Relaxed structures: P63/mcm Sc5Ge3(10-10) on Cmcm ScGe(010)

2 cells of Sc5Ge3(10-10) on 6 of ScGe(010), with [1-210] along [100]; the film is strained by +1.1% and −4.3% in the plane and +0.6% along its normal. The learned potential PET-MAD placed the film on the substrate, for up to three pairs of terminations. DFT then relaxed up to 6 Å on each side of the interface, with the rest of the substrate held and the rest of the film rigid, and the same atoms of each slab alone.

The interface (60 Ge and 76 Sc atoms), relaxed in r2SCAN+rVV10:
136
Lattice="0 8.0175 0 -11.2747 0 0 0 0 40.32" pbc="T T F"
Sc -8.466 0.005 6.801
Sc -4.707 0.005 6.801
Sc -0.949 0.005 6.801
Sc -8.466 4.014 6.801
Sc -4.707 4.014 6.801
Sc -0.949 4.014 6.801
Ge -10.345 2.009 7.035
Ge -6.587 2.009 7.035
Ge -2.829 2.009 7.035
Ge -10.345 6.018 7.035
Ge -6.587 6.018 7.035
Ge -2.829 6.018 7.035
Ge -8.464 2.005 8.934
Ge -4.706 2.005 8.934
Ge -0.948 2.005 8.934
Ge -8.464 6.013 8.934
Ge -4.706 6.013 8.934
Ge -0.948 6.013 8.934
Sc -10.343 0 9.406
Sc -6.585 0 9.406
Sc -2.826 0 9.406
Sc -10.343 4.009 9.406
Sc -6.585 4.009 9.406
Sc -2.826 4.009 9.406
Sc -8.456 2.004 11.677
Sc -4.698 2.004 11.677
Sc -0.94 2.004 11.677
Sc -8.456 6.013 11.677
Sc -4.698 6.013 11.677
Sc -0.94 6.013 11.677
Ge -10.335 0 12.149
Ge -6.577 0 12.149
Ge -2.819 0 12.149
Ge -10.335 4.009 12.149
Ge -6.577 4.009 12.149
Ge -2.819 4.009 12.149
Ge -8.456 0 13.954
Ge -4.698 0 13.954
Ge -0.94 0 13.954
Ge -8.456 4.009 13.954
Ge -4.698 4.009 13.954
Ge -0.94 4.009 13.954
Sc -10.335 2.004 14.425
Sc -6.577 2.004 14.425
Sc -2.819 2.004 14.425
Sc -10.335 6.013 14.425
Sc -6.577 6.013 14.425
Sc -2.819 6.013 14.425
Sc -4.705 0.004 16.69
Sc -0.933 0.005 16.692
Sc -8.457 4 16.71
Sc -4.72 4.029 16.701
Sc -0.918 4.029 16.703
Sc -8.457 7.993 16.821
Ge -2.82 2.057 17.137
Ge -2.819 5.996 17.127
Ge -10.329 1.994 17.173
Ge -6.585 1.993 17.173
Ge -10.337 6.021 17.195
Ge -6.577 6.022 17.191
Ge -8.455 2.044 18.997
Ge -4.665 2.076 19.026
Ge -0.978 2.078 19.022
Ge -4.696 5.966 19.023
Ge -0.943 5.961 19.032
Sc -2.818 7.911 19.184
Sc -6.745 4.184 19.347
Sc -10.169 4.175 19.355
Sc -10.58 0.06 19.494
Sc -6.341 0.058 19.497
Sc -2.824 4.005 19.507
Ge -8.463 6.43 19.732
Sc -8.47 0.98 21.557
Sc -5.561 2.865 21.619
Sc -0.114 2.865 21.618
Sc -2.841 1.093 21.659
Sc -4.252 6.045 21.848
Sc -1.42 6.046 21.851
Sc -9.894 5.916 22.083
Sc -7.053 5.91 22.084
Ge -8.477 3.541 22.304
Ge -11.249 0.353 22.385
Ge -5.699 0.352 22.387
Ge -2.836 3.621 22.382
Ge -5.603 4.416 23.974
Ge -0.069 4.416 23.974
Ge -8.474 7.537 23.979
Ge -2.837 7.52 23.955
Sc -4.253 1.949 24.372
Sc -1.421 1.948 24.371
Sc -9.877 1.987 24.369
Sc -7.072 1.99 24.367
Sc -8.475 5.009 24.97
Sc -2.837 5.019 24.958
Sc -5.642 6.937 24.968
Sc -0.032 6.937 24.968
Ge -5.656 1.083 26.652
Ge -0.018 1.083 26.652
Ge -8.474 2.852 26.652
Ge -2.837 2.852 26.652
Sc -5.656 4.031 26.652
Sc -0.018 4.031 26.652
Sc -8.474 7.921 26.652
Sc -2.837 7.921 26.652
Sc -8.473 5.006 28.325
Sc -2.836 5.006 28.325
Sc -5.656 6.945 28.325
Sc -0.018 6.945 28.325
Sc -9.882 1.967 28.947
Sc -7.064 1.968 28.95
Sc -4.245 1.967 28.947
Sc -1.427 1.968 28.95
Ge -5.653 4.41 29.309
Ge -0.016 4.41 29.309
Ge -8.473 7.541 29.306
Ge -2.836 7.541 29.306
Ge -5.654 0.425 30.922
Ge -0.016 0.425 30.922
Ge -8.473 3.51 30.926
Ge -2.836 3.51 30.926
Sc -9.884 5.977 31.203
Sc -7.064 5.976 31.203
Sc -4.246 5.977 31.203
Sc -1.427 5.976 31.203
Sc -8.474 0.974 31.81
Sc -2.837 0.974 31.81
Sc -5.656 2.959 31.81
Sc -0.019 2.959 31.81
Ge -5.659 4.957 33.469
Ge -0.021 4.957 33.469
Ge -8.472 6.991 33.464
Ge -2.834 6.991 33.464
Sc -8.479 4.277 33.587
Sc -2.842 4.277 33.587
Sc -5.653 7.679 33.583
Sc -0.016 7.679 33.583

The strained slab of P63/mcm Sc5Ge3(10-10) alone (24 Ge and 40 Sc atoms), relaxed in r2SCAN+rVV10:
64
Lattice="0 8.0175 0 -11.2747 0 0 0 0 25.6" pbc="T T F"
Sc -8.479 0.888 6.789
Sc -2.842 0.887 6.789
Sc -5.66 3.08 6.789
Sc -0.023 3.08 6.789
Sc -9.888 5.992 7.282
Sc -7.069 5.994 7.283
Sc -4.25 5.991 7.284
Sc -1.432 5.993 7.283
Ge -5.659 0.459 7.413
Ge -0.022 0.459 7.413
Ge -8.478 3.509 7.414
Ge -2.84 3.509 7.414
Ge -5.661 4.442 9.203
Ge -0.023 4.442 9.203
Ge -8.479 7.543 9.203
Ge -2.842 7.543 9.203
Sc -9.888 1.985 9.52
Sc -7.07 1.983 9.519
Sc -4.251 1.985 9.52
Sc -1.432 1.983 9.519
Sc -8.479 5.016 10.17
Sc -2.841 5.016 10.17
Sc -5.66 6.968 10.17
Sc -0.022 6.968 10.17
Ge -5.661 1.099 11.85
Ge -0.023 1.099 11.85
Ge -8.479 2.868 11.85
Ge -2.842 2.868 11.85
Sc -5.66 4.048 11.849
Sc -0.023 4.048 11.849
Sc -8.479 7.938 11.849
Sc -2.842 7.938 11.849
Sc -8.478 5.022 13.523
Sc -2.841 5.022 13.523
Sc -5.66 6.962 13.523
Sc -0.023 6.962 13.523
Sc -9.887 1.984 14.145
Sc -7.069 1.985 14.147
Sc -4.25 1.984 14.145
Sc -1.432 1.985 14.147
Ge -5.658 4.427 14.507
Ge -0.021 4.427 14.507
Ge -8.478 7.557 14.504
Ge -2.841 7.557 14.504
Ge -5.658 0.442 16.119
Ge -0.021 0.442 16.119
Ge -8.478 3.526 16.124
Ge -2.841 3.526 16.124
Sc -9.888 5.994 16.4
Sc -7.069 5.992 16.4
Sc -4.251 5.994 16.4
Sc -1.432 5.992 16.4
Sc -8.479 0.991 17.008
Sc -2.842 0.991 17.008
Sc -5.661 2.976 17.007
Sc -0.024 2.976 17.007
Ge -5.663 4.974 18.666
Ge -0.026 4.974 18.666
Ge -8.477 7.008 18.661
Ge -2.839 7.008 18.661
Sc -8.484 4.293 18.785
Sc -2.846 4.293 18.785
Sc -5.658 7.696 18.78
Sc -0.021 7.696 18.78

The interface (60 Ge and 76 Sc atoms), relaxed in r2SCAN+rVV10:
136
Lattice="0 8.0175 0 -11.2747 0 0 0 0 40.32" pbc="T T F"
Sc -8.466 0.005 6.643
Sc -4.707 0.005 6.643
Sc -0.949 0.005 6.643
Sc -8.466 4.014 6.643
Sc -4.707 4.014 6.643
Sc -0.949 4.014 6.643
Ge -10.345 2.009 6.877
Ge -6.587 2.009 6.877
Ge -2.829 2.009 6.877
Ge -10.345 6.018 6.877
Ge -6.587 6.018 6.877
Ge -2.829 6.018 6.877
Ge -8.464 2.005 8.776
Ge -4.706 2.005 8.776
Ge -0.948 2.005 8.776
Ge -8.464 6.013 8.776
Ge -4.706 6.013 8.776
Ge -0.948 6.013 8.776
Sc -10.343 0 9.249
Sc -6.585 0 9.249
Sc -2.826 0 9.249
Sc -10.343 4.009 9.249
Sc -6.585 4.009 9.249
Sc -2.826 4.009 9.249
Sc -8.456 2.004 11.519
Sc -4.698 2.004 11.519
Sc -0.94 2.004 11.519
Sc -8.456 6.013 11.519
Sc -4.698 6.013 11.519
Sc -0.94 6.013 11.519
Ge -10.335 0 11.991
Ge -6.577 0 11.991
Ge -2.819 0 11.991
Ge -10.335 4.009 11.991
Ge -6.577 4.009 11.991
Ge -2.819 4.009 11.991
Ge -8.456 0 13.796
Ge -4.698 0 13.796
Ge -0.94 0 13.796
Ge -8.456 4.009 13.796
Ge -4.698 4.009 13.796
Ge -0.94 4.009 13.796
Sc -10.335 2.004 14.268
Sc -6.577 2.004 14.268
Sc -2.819 2.004 14.268
Sc -10.335 6.013 14.268
Sc -6.577 6.013 14.268
Sc -2.819 6.013 14.268
Sc -4.713 0.009 16.548
Sc -0.921 0.016 16.545
Sc -8.468 3.993 16.548
Sc -8.456 0 16.576
Sc -4.685 4.004 16.554
Sc -0.938 4.011 16.573
Ge -10.337 2.005 17.028
Ge -6.567 1.999 17.014
Ge -2.824 2.013 17.016
Ge -10.333 6.013 17.024
Ge -6.58 6.006 17.011
Ge -2.815 6.023 17.008
Ge -4.698 2.005 18.836
Ge -4.701 6.017 18.828
Ge -8.469 2.032 18.94
Ge -0.923 1.985 18.916
Ge -8.467 6 18.866
Ge -0.923 6.029 18.855
Sc -10.341 4.017 19.25
Sc -6.594 4.02 19.193
Sc -2.802 8.008 19.184
Sc -6.622 0.007 19.319
Sc -2.779 4.009 19.343
Sc -10.317 8.015 19.26
Ge -0.497 4.337 21.596
Ge -8.748 7.676 21.58
Sc -4.606 1.982 21.717
Ge -5.921 4.381 21.704
Ge -3.251 7.61 21.726
Sc -1.779 1.948 21.805
Sc -7.427 2.036 21.829
Sc -10.242 2 21.894
Sc -8.801 5.021 22.322
Sc -0.413 6.991 22.342
Sc -5.998 7.005 22.534
Sc -3.202 5.001 22.586
Ge -6.007 1.135 24.215
Ge -0.381 1.092 24.197
Ge -3.199 2.838 24.22
Ge -8.829 2.899 24.194
Sc -0.377 4.062 24.228
Sc -8.832 7.936 24.221
Sc -6.012 4.045 24.266
Sc -3.195 7.96 24.275
Sc -8.829 5.033 25.855
Sc -3.197 5.014 25.886
Sc -6.011 6.982 25.878
Sc -0.38 6.968 25.856
Sc -10.241 1.991 26.516
Sc -7.423 1.99 26.519
Sc -4.604 1.991 26.516
Sc -1.785 1.99 26.519
Ge -6.013 4.435 26.911
Ge -0.376 4.435 26.911
Ge -8.832 7.563 26.911
Ge -3.195 7.563 26.911
Ge -6.013 0.427 28.427
Ge -0.376 0.427 28.427
Ge -8.833 3.555 28.426
Ge -3.196 3.555 28.426
Sc -10.242 6.001 28.819
Sc -7.422 5.999 28.821
Sc -4.605 6.001 28.819
Sc -1.785 5.999 28.821
Sc -8.835 1.031 29.424
Sc -3.197 1.031 29.424
Sc -6.013 2.95 29.425
Sc -0.376 2.95 29.425
Sc -6.017 0.041 31.098
Sc -0.379 0.041 31.098
Sc -8.834 3.941 31.096
Sc -3.197 3.941 31.096
Ge -6.015 5.06 31.094
Ge -0.378 5.06 31.094
Ge -8.835 6.938 31.093
Ge -3.197 6.938 31.093
Sc -8.835 1.042 32.942
Sc -3.198 1.042 32.942
Sc -6.018 2.934 32.946
Sc -0.38 2.934 32.946
Sc -10.242 5.999 33.349
Sc -7.425 5.999 33.346
Sc -4.605 5.999 33.349
Sc -1.787 5.999 33.346
Ge -6.015 0.304 33.765
Ge -0.377 0.304 33.765
Ge -8.832 3.675 33.763
Ge -3.194 3.675 33.763

The strained slab of P63/mcm Sc5Ge3(10-10) alone (24 Ge and 40 Sc atoms), relaxed in r2SCAN+rVV10:
64
Lattice="0 8.0175 0 -11.2747 0 0 0 0 25.6" pbc="T T F"
Ge -6.013 4.301 6.669
Ge -0.375 4.301 6.669
Ge -8.831 7.703 6.669
Ge -3.194 7.703 6.669
Sc -10.241 1.993 7.148
Sc -7.422 1.994 7.15
Sc -4.604 1.993 7.148
Sc -1.785 1.993 7.149
Sc -8.832 5.059 7.547
Sc -3.194 5.059 7.547
Sc -6.013 6.945 7.548
Sc -0.376 6.945 7.548
Ge -6.013 1.078 9.376
Ge -0.376 1.078 9.376
Ge -8.831 2.909 9.376
Ge -3.194 2.909 9.376
Sc -6.013 4.092 9.356
Sc -0.376 4.092 9.356
Sc -8.832 7.912 9.356
Sc -3.194 7.912 9.356
Sc -8.832 5.034 11.023
Sc -3.194 5.034 11.023
Sc -6.013 6.971 11.023
Sc -0.376 6.971 11.023
Sc -10.241 1.994 11.648
Sc -4.603 1.994 11.648
Sc -7.422 1.993 11.651
Sc -1.785 1.993 11.651
Ge -6.013 4.438 12.043
Ge -0.375 4.438 12.043
Ge -8.832 7.566 12.043
Ge -3.194 7.566 12.043
Ge -6.013 0.43 13.558
Ge -0.376 0.43 13.558
Ge -8.833 3.558 13.557
Ge -3.196 3.558 13.557
Sc -10.242 6.003 13.951
Sc -7.422 6.002 13.953
Sc -4.604 6.003 13.951
Sc -1.784 6.002 13.953
Sc -8.834 1.034 14.555
Sc -3.197 1.034 14.555
Sc -6.013 2.953 14.556
Sc -0.376 2.953 14.556
Sc -6.016 0.044 16.23
Sc -0.379 0.044 16.23
Sc -8.834 3.944 16.228
Sc -3.196 3.944 16.228
Ge -6.015 5.063 16.226
Ge -0.378 5.063 16.226
Ge -8.834 6.941 16.225
Ge -3.197 6.941 16.225
Sc -8.835 1.044 18.074
Sc -3.198 1.044 18.074
Sc -6.017 2.937 18.078
Sc -0.38 2.937 18.078
Sc -10.242 6.002 18.481
Sc -7.424 6.002 18.477
Sc -4.604 6.002 18.481
Sc -1.787 6.002 18.477
Ge -6.014 0.307 18.897
Ge -0.377 0.307 18.897
Ge -8.831 3.678 18.895
Ge -3.194 3.678 18.895

The interface (60 Ge and 76 Sc atoms), relaxed in r2SCAN+rVV10:
136
Lattice="0 8.0175 0 -11.2747 0 0 0 0 40.32" pbc="T T F"
Sc -8.466 0.005 6.784
Sc -4.707 0.005 6.784
Sc -0.949 0.005 6.784
Sc -8.466 4.014 6.784
Sc -4.707 4.014 6.784
Sc -0.949 4.014 6.784
Ge -10.345 2.009 7.018
Ge -6.587 2.009 7.018
Ge -2.829 2.009 7.018
Ge -10.345 6.018 7.018
Ge -6.587 6.018 7.018
Ge -2.829 6.018 7.018
Ge -8.464 2.005 8.916
Ge -4.706 2.005 8.916
Ge -0.948 2.005 8.916
Ge -8.464 6.013 8.916
Ge -4.706 6.013 8.916
Ge -0.948 6.013 8.916
Sc -10.343 0 9.389
Sc -6.585 0 9.389
Sc -2.826 0 9.389
Sc -10.343 4.009 9.389
Sc -6.585 4.009 9.389
Sc -2.826 4.009 9.389
Sc -8.456 2.004 11.66
Sc -4.698 2.004 11.66
Sc -0.94 2.004 11.66
Sc -8.456 6.013 11.66
Sc -4.698 6.013 11.66
Sc -0.94 6.013 11.66
Ge -10.335 0 12.132
Ge -6.577 0 12.132
Ge -2.819 0 12.132
Ge -10.335 4.009 12.132
Ge -6.577 4.009 12.132
Ge -2.819 4.009 12.132
Ge -8.456 0 13.936
Ge -4.698 0 13.936
Ge -0.94 0 13.936
Ge -8.456 4.009 13.936
Ge -4.698 4.009 13.936
Ge -0.94 4.009 13.936
Sc -10.335 2.004 14.408
Sc -6.577 2.004 14.408
Sc -2.819 2.004 14.408
Sc -10.335 6.013 14.408
Sc -6.577 6.013 14.408
Sc -2.819 6.013 14.408
Sc -8.459 4.017 16.71
Sc -4.694 4.014 16.712
Sc -0.939 3.981 16.697
Sc -8.478 8.017 16.703
Sc -4.677 8.016 16.703
Sc -0.936 8.009 16.712
Ge -6.577 2.022 17.13
Ge -10.367 5.986 17.147
Ge -6.575 6.007 17.137
Ge -2.789 5.986 17.148
Ge -10.313 2.01 17.164
Ge -2.839 2.008 17.168
Ge -0.928 2.036 18.906
Ge -8.573 6.011 18.947
Ge -8.319 2.029 19.044
Ge -4.84 2.016 19.032
Ge -4.573 6.016 18.958
Ge -0.949 5.91 19.057
Sc -6.596 7.901 19.293
Sc -10.426 0.024 19.407
Sc -2.71 0.033 19.396
Sc -6.571 4.206 19.547
Sc -10.284 3.912 19.591
Sc -2.874 3.887 19.597
Ge -9.313 0.963 21.732
Sc -6.496 1.92 21.66
Sc -0.888 2.011 21.665
Sc -9.204 6.157 21.669
Sc -3.829 6.168 21.673
Ge -0.897 7.246 21.654
Ge -3.695 0.974 21.761
Ge -6.513 7.168 21.873
Sc -0.877 4.998 23.168
Sc -9.34 3.125 23.272
Sc -3.686 3.124 23.292
Sc -6.515 5.036 23.362
Sc -10.757 0.036 23.935
Sc -2.27 0.036 23.96
Sc -7.938 0.104 24.006
Sc -5.092 0.099 24.009
Ge -6.514 2.53 24.341
Ge -0.873 2.53 24.347
Ge -9.343 5.622 24.342
Ge -3.687 5.623 24.345
Ge -0.872 6.508 25.842
Ge -9.364 1.643 25.856
Ge -3.669 1.644 25.862
Ge -6.517 6.51 25.873
Sc -10.746 4.086 26.263
Sc -7.928 4.064 26.258
Sc -5.102 4.067 26.26
Sc -2.281 4.087 26.26
Sc -6.514 1.036 26.876
Sc -0.877 1.036 26.876
Sc -9.333 7.115 26.876
Sc -3.696 7.115 26.876
Sc -9.333 2.012 28.548
Sc -3.695 2.012 28.548
Ge -6.514 3.192 28.549
Ge -0.877 3.192 28.549
Ge -9.333 4.96 28.549
Ge -3.695 4.96 28.549
Sc -6.514 6.14 28.548
Sc -0.877 6.14 28.548
Sc -6.513 1.05 30.207
Sc -0.876 1.05 30.207
Sc -9.333 7.1 30.206
Sc -3.695 7.1 30.206
Sc -10.741 4.077 30.847
Sc -7.924 4.076 30.847
Sc -5.104 4.077 30.847
Sc -2.287 4.076 30.847
Ge -9.332 1.62 31.189
Ge -3.695 1.62 31.189
Ge -6.513 6.531 31.192
Ge -0.875 6.531 31.192
Ge -6.512 2.531 32.945
Ge -0.875 2.531 32.945
Ge -9.33 5.617 32.947
Ge -3.692 5.617 32.947
Sc -10.741 0.067 33.075
Sc -7.922 0.066 33.071
Sc -5.104 0.067 33.075
Sc -2.284 0.066 33.071
Sc -9.333 2.987 33.581
Sc -3.696 2.987 33.581
Sc -6.514 5.165 33.581
Sc -0.877 5.165 33.581

The strained slab of P63/mcm Sc5Ge3(10-10) alone (24 Ge and 40 Sc atoms), relaxed in r2SCAN+rVV10:
64
Lattice="0 8.0175 0 -11.2747 0 0 0 0 25.6" pbc="T T F"
Sc -6.518 1.638 6.764
Sc -0.881 1.638 6.764
Sc -9.338 6.492 6.764
Sc -3.7 6.492 6.764
Ge -9.337 1.139 6.884
Ge -3.7 1.139 6.884
Ge -6.519 6.991 6.885
Ge -0.882 6.992 6.885
Sc -9.338 3.052 8.645
Sc -3.7 3.052 8.645
Sc -6.519 5.078 8.645
Sc -0.882 5.078 8.645
Sc -10.747 0.056 9.192
Sc -7.928 0.057 9.192
Sc -5.11 0.056 9.192
Sc -2.291 0.057 9.192
Ge -6.519 2.525 9.408
Ge -0.881 2.525 9.408
Ge -9.338 5.605 9.408
Ge -3.7 5.605 9.408
Ge -9.338 1.615 11.081
Ge -3.7 1.615 11.081
Ge -6.519 6.515 11.081
Ge -0.882 6.515 11.081
Sc -10.747 4.065 11.452
Sc -7.928 4.065 11.451
Sc -5.11 4.065 11.452
Sc -2.291 4.065 11.452
Sc -6.519 1.025 12.078
Sc -0.882 1.025 12.078
Sc -9.338 7.105 12.078
Sc -3.701 7.105 12.078
Sc -9.338 2.002 13.75
Sc -3.7 2.002 13.75
Ge -6.519 3.181 13.751
Ge -0.882 3.181 13.751
Ge -9.337 4.95 13.751
Ge -3.7 4.95 13.751
Sc -6.519 6.129 13.75
Sc -0.881 6.129 13.75
Sc -6.518 1.04 15.409
Sc -0.881 1.04 15.409
Sc -9.337 7.089 15.408
Sc -3.7 7.089 15.408
Sc -10.746 4.067 16.049
Sc -7.929 4.065 16.049
Sc -5.109 4.067 16.049
Sc -2.291 4.065 16.049
Ge -9.337 1.609 16.391
Ge -3.7 1.609 16.391
Ge -6.517 6.52 16.394
Ge -0.88 6.52 16.394
Ge -6.517 2.52 18.147
Ge -0.88 2.52 18.147
Ge -9.335 5.606 18.149
Ge -3.697 5.606 18.149
Sc -10.746 0.056 18.277
Sc -7.926 0.055 18.273
Sc -5.108 0.056 18.277
Sc -2.289 0.055 18.273
Sc -9.338 2.977 18.783
Sc -3.7 2.977 18.783
Sc -6.519 5.155 18.783
Sc -0.882 5.155 18.783
